Relaxed structures from a DFT study of the etch step *Ga + *OH + HI(g) → *Ga-I + H2O(g) (HI turning OH into H2O) on GaAs(110), with one OH on each top Ga and one H on each top As

They can include metastable forms and reference structures, such as a clean host or a free molecule. Learned potentials proposed many of the starting structures, and made any amorphous part.

A slab (As30Ga30H23IO11), relaxed in r2SCAN+rVV10 with the first 42 atoms held:
95
Lattice="11.9803 0 0 0 11.2952 0 0 0 27.5" pbc="T T F"
H 0.693 4.458 6.005
H 4.683 4.457 6.003
H 8.671 4.458 6
H 0.688 10.106 6.002
H 4.677 10.106 6
H 8.676 10.107 6.001
O 3.862 4.509 6.504
O 7.853 4.507 6.505
O 11.853 4.505 6.507
O 3.858 10.156 6.504
O 7.857 10.155 6.505
O 11.848 10.156 6.504
H 2.028 2.266 6.864
H 6.022 2.264 6.863
H 10.014 2.266 6.864
H 2.027 7.912 6.863
H 6.022 7.912 6.863
H 10.016 7.911 6.863
Ga 0.007 5.607 7.942
Ga 4 5.609 7.94
Ga 7.993 5.608 7.94
Ga 0.006 11.257 7.94
Ga 3.999 11.257 7.94
Ga 7.994 11.256 7.94
As 2.003 1.36 8.065
As 5.997 1.359 8.065
As 9.991 1.36 8.066
As 2.004 7.007 8.065
As 5.997 7.007 8.065
As 9.991 7.006 8.065
Ga 1.995 2.848 10.015
Ga 5.989 2.847 10.014
Ga 9.982 2.848 10.015
As 0 4.254 9.992
As 3.993 4.253 9.988
As 7.986 4.253 9.988
Ga 1.995 8.495 10.015
Ga 5.989 8.495 10.014
Ga 9.983 8.493 10.014
As -0.001 9.901 9.988
As 3.993 9.901 9.988
As 7.987 9.9 9.988
As 1.997 1.413 11.992
As 5.988 1.413 11.996
As 9.98 1.407 11.985
Ga 3.997 5.648 11.995
Ga -0.001 5.664 11.984
Ga 7.983 5.656 11.988
As 2.002 7.068 11.995
As 5.987 7.07 11.996
As 9.981 7.07 11.994
Ga 0 11.293 11.995
Ga 3.993 11.291 12.004
Ga 7.982 11.292 11.992
Ga 9.98 2.854 13.944
Ga 6 2.838 13.98
Ga 1.993 2.866 13.953
As 4.003 4.25 13.998
As 7.987 4.255 13.985
As 11.972 4.255 13.969
Ga 1.981 8.482 13.988
Ga 5.999 8.483 13.993
Ga 9.979 8.496 13.979
As 3.991 9.883 14.022
As 7.985 9.903 13.999
As 11.978 9.903 14.007
As 6.027 1.345 15.934
As 1.992 1.39 15.904
As 9.997 1.394 15.898
As 1.984 6.966 15.916
As 6.008 6.991 15.937
As 9.99 7.001 15.921
Ga 3.991 0.014 16.013
Ga 8.003 5.592 16.042
Ga 11.966 5.578 16.026
Ga 11.975 11.275 16.047
Ga 4.004 5.599 16.053
Ga 8.04 11.242 16.059
H 6.003 2.244 17.139
H 2.055 2.281 17.114
H 10.024 2.3 17.098
H 1.971 7.86 17.126
H 6.038 7.897 17.138
H 10.014 7.896 17.128
O 11.823 4.457 17.446
O 3.862 4.476 17.47
O 7.88 4.46 17.454
O 8.104 10.099 17.456
O 11.781 10.196 17.492
H 8.955 10.148 17.907
H 0.643 4.435 17.982
H 8.684 4.445 17.983
H 4.659 4.457 18.009
H 0.613 10.111 18.004
I 3.841 10.017 18.216

A slab (As30Ga30H23IO11), relaxed in r2SCAN+rVV10 with the first 42 atoms held:
95
Lattice="11.9803 0 0 0 11.2952 0 0 0 27.5" pbc="T T F"
H 0.693 4.458 6.005
H 4.682 4.457 6.003
H 8.671 4.458 6
H 0.688 10.106 6.002
H 4.677 10.106 6
H 8.676 10.107 6.001
O 3.862 4.509 6.504
O 7.853 4.507 6.505
O 11.853 4.505 6.507
O 3.858 10.156 6.504
O 7.857 10.155 6.505
O 11.848 10.156 6.504
H 2.028 2.266 6.864
H 6.022 2.264 6.863
H 10.014 2.266 6.864
H 2.027 7.912 6.863
H 6.022 7.912 6.863
H 10.016 7.911 6.863
Ga 0.007 5.608 7.942
Ga 4 5.609 7.94
Ga 7.993 5.608 7.94
Ga 0.006 11.257 7.94
Ga 3.999 11.257 7.94
Ga 7.994 11.256 7.94
As 2.003 1.36 8.065
As 5.998 1.359 8.064
As 9.991 1.36 8.066
As 2.004 7.007 8.065
As 5.997 7.007 8.065
As 9.991 7.006 8.065
Ga 1.995 2.848 10.015
Ga 5.989 2.847 10.014
Ga 9.982 2.848 10.015
As 0 4.254 9.992
As 3.993 4.253 9.988
As 7.986 4.253 9.988
Ga 1.995 8.494 10.015
Ga 5.989 8.495 10.014
Ga 9.983 8.494 10.014
As -0.001 9.901 9.988
As 3.993 9.901 9.988
As 7.987 9.9 9.988
Ga 7.983 0.004 11.984
As 1.997 1.415 11.992
As 5.987 1.416 11.995
As 9.983 1.411 11.991
Ga 3.994 5.654 11.989
Ga 7.989 5.651 11.992
Ga 11.976 5.656 11.99
As 1.997 7.068 11.997
As 5.99 7.066 11.994
As 9.983 7.069 11.991
Ga 0 11.294 11.994
Ga 3.992 11.292 12.005
Ga 1.993 2.875 13.948
Ga 9.982 2.828 13.978
Ga 5.998 2.86 13.966
As 3.999 4.262 13.992
As 7.999 4.253 13.993
As 11.964 4.252 13.984
Ga 1.98 8.481 13.992
Ga 5.995 8.475 13.99
Ga 9.986 8.493 13.974
As -0.001 9.906 14.004
As 3.992 9.882 14.024
As 7.984 9.889 13.974
As 9.993 1.339 15.932
As 1.994 1.401 15.895
As 6.024 1.369 15.912
As 1.984 6.97 15.924
As 6.008 6.989 15.937
As 9.988 7.021 15.927
Ga 3.997 0.03 16.003
Ga 8.01 5.602 16.045
Ga 11.958 5.591 16.036
Ga 8.002 11.21 16.018
Ga 4.002 5.601 16.051
Ga 0.024 11.251 16.063
H 2.062 2.29 17.106
H 6.01 2.262 17.122
H 9.996 2.254 17.126
H 1.968 7.868 17.131
H 6.04 7.908 17.127
H 9.999 7.937 17.12
O 7.963 9.938 17.306
O 3.873 4.468 17.462
O 7.916 4.477 17.466
O 11.795 4.471 17.456
O 0.01 10.137 17.486
H 0.613 4.436 17.993
H 4.667 4.467 18.007
H 8.739 4.462 17.966
H 0.852 10.146 17.956
I 3.885 10.048 18.225
H 8.074 10.274 18.2

A slab (As30Ga30H23IO11), relaxed in r2SCAN+rVV10 with the first 42 atoms held:
95
Lattice="11.9803 0 0 0 11.2952 0 0 0 27.5" pbc="T T F"
H 0.69 4.46 6
H 4.68 4.46 6
H 8.67 4.46 6
H 0.69 10.11 6
H 4.68 10.11 6
H 8.68 10.11 6
O 3.86 4.51 6.5
O 7.85 4.51 6.51
O 11.85 4.51 6.51
O 3.86 10.16 6.5
O 7.86 10.15 6.5
O 11.85 10.16 6.5
H 2.03 2.27 6.86
H 6.02 2.26 6.86
H 10.01 2.27 6.86
H 2.03 7.91 6.86
H 6.02 7.91 6.86
H 10.02 7.91 6.86
Ga 0.01 5.61 7.94
Ga 4 5.61 7.94
Ga 7.99 5.61 7.94
Ga 0.01 11.26 7.94
Ga 4 11.26 7.94
Ga 7.99 11.26 7.94
As 2 1.36 8.07
As 6 1.36 8.06
As 9.99 1.36 8.07
As 2 7.01 8.07
As 6 7.01 8.06
As 9.99 7.01 8.06
Ga 2 2.85 10.02
Ga 5.99 2.85 10.01
Ga 9.98 2.85 10.02
As 0 4.25 9.99
As 3.99 4.25 9.99
As 7.99 4.25 9.99
Ga 2 8.49 10.01
Ga 5.99 8.49 10.01
Ga 9.98 8.49 10.01
As 0 9.9 9.99
As 3.99 9.9 9.99
As 7.99 9.9 9.99
As 1.998 1.413 11.995
As 5.988 1.414 11.992
As 9.981 1.407 11.988
Ga 3.997 5.647 11.996
Ga 7.985 5.653 11.991
Ga 11.979 5.66 11.982
As 2.001 7.066 11.993
As 5.988 7.067 11.994
As 9.981 7.068 11.992
Ga 0 11.293 11.995
Ga 3.993 11.29 12.005
Ga 7.982 11.293 11.992
Ga 6 2.839 13.976
Ga 9.981 2.849 13.951
Ga 1.993 2.867 13.954
As 4.004 4.251 14
As 7.989 4.253 13.988
As 11.971 4.254 13.97
Ga 1.981 8.48 13.986
Ga 5.999 8.481 13.989
Ga 9.979 8.494 13.977
As 3.991 9.881 14.022
As 7.985 9.901 13.997
As 11.978 9.902 14.006
As 6.026 1.345 15.929
As 1.993 1.39 15.903
As 9.999 1.384 15.905
As 1.984 6.966 15.916
As 6.009 6.992 15.935
As 9.99 7.001 15.92
Ga 3.992 0.013 16.013
Ga 8.002 5.593 16.043
Ga 11.967 5.578 16.026
Ga 0.002 11.268 16.049
Ga 4.005 5.601 16.054
Ga 8.035 11.238 16.056
H 6.005 2.243 17.135
H 2.055 2.279 17.116
H 10.022 2.29 17.105
H 1.969 7.862 17.124
H 6.04 7.902 17.134
H 10.015 7.899 17.125
O 11.823 4.455 17.445
O 8.073 10.086 17.447
O 3.866 4.48 17.473
O 7.876 4.466 17.458
O 11.814 10.182 17.491
H 8.902 10.148 17.935
H 0.639 4.438 17.986
H 8.683 4.443 17.983
H 4.67 4.453 18.002
H 0.649 10.116 18
I 3.843 10.019 18.217

A slab (As30Ga30H23IO11), relaxed in r2SCAN+rVV10 with the first 42 atoms held:
95
Lattice="11.9803 0 0 0 11.2952 0 0 0 27.5" pbc="T T F"
H 0.693 4.458 6.005
H 4.683 4.457 6.003
H 8.671 4.458 6
H 0.688 10.106 6.002
H 4.677 10.106 6
H 8.676 10.107 6.001
O 3.862 4.509 6.504
O 7.853 4.507 6.505
O 11.853 4.505 6.507
O 3.858 10.156 6.504
O 7.857 10.155 6.505
O 11.848 10.156 6.504
H 2.028 2.266 6.864
H 6.022 2.264 6.863
H 10.014 2.266 6.864
H 2.027 7.912 6.863
H 6.022 7.912 6.863
H 10.016 7.911 6.863
Ga 0.007 5.607 7.942
Ga 4 5.609 7.94
Ga 7.993 5.608 7.94
Ga 0.006 11.257 7.94
Ga 3.999 11.257 7.94
Ga 7.994 11.256 7.94
As 2.003 1.36 8.065
As 5.997 1.359 8.065
As 9.991 1.36 8.066
As 2.004 7.007 8.065
As 5.997 7.007 8.065
As 9.991 7.006 8.065
Ga 1.995 2.848 10.015
Ga 5.989 2.847 10.014
Ga 9.982 2.848 10.015
As 0 4.254 9.992
As 3.993 4.253 9.988
As 7.986 4.253 9.988
Ga 1.995 8.495 10.015
Ga 5.989 8.495 10.014
Ga 9.983 8.493 10.014
As -0.001 9.901 9.988
As 3.993 9.901 9.988
As 7.987 9.9 9.988
As 1.997 1.413 11.992
As 5.988 1.414 11.995
As 9.982 1.408 11.988
Ga 3.996 5.651 11.992
Ga 7.986 5.653 11.99
Ga 11.977 5.66 11.986
As 1.999 7.068 11.995
As 5.989 7.068 11.995
As 9.982 7.07 11.994
Ga 0 11.293 11.996
Ga 3.994 11.292 12.003
Ga 7.983 11.294 11.989
Ga 1.994 2.87 13.949
Ga 5.997 2.846 13.974
Ga 9.98 2.84 13.961
As 4.002 4.257 13.995
As 7.992 4.252 13.987
As 11.968 4.251 13.974
Ga 1.981 8.486 13.986
Ga 5.996 8.479 13.991
Ga 9.983 8.491 13.982
As 3.992 9.884 14.021
As 7.985 9.894 13.988
As 11.978 9.905 14.009
As 1.997 1.398 15.898
As 6.028 1.354 15.922
As 10 1.368 15.919
As 1.987 6.973 15.913
As 6.011 6.991 15.938
As 9.994 7.001 15.928
Ga 3.996 0.022 16.007
Ga 8.007 5.591 16.041
Ga 11.974 5.578 16.029
Ga 8.029 11.226 16.04
Ga 4.004 5.603 16.051
Ga 0.015 11.265 16.059
H 2.061 2.289 17.108
H 6.007 2.251 17.129
H 10.009 2.282 17.114
H 1.967 7.866 17.123
H 6.044 7.904 17.133
H 10.01 7.909 17.127
O 7.892 4.443 17.442
O 11.861 4.45 17.446
O 8.032 10.011 17.381
O 3.855 4.476 17.466
O 11.894 10.18 17.504
H 0.682 4.456 17.981
H 4.644 4.469 18.017
H 8.662 4.49 18.019
H 0.754 10.127 17.974
H 8.665 10.22 18.074
I 3.853 10.029 18.216
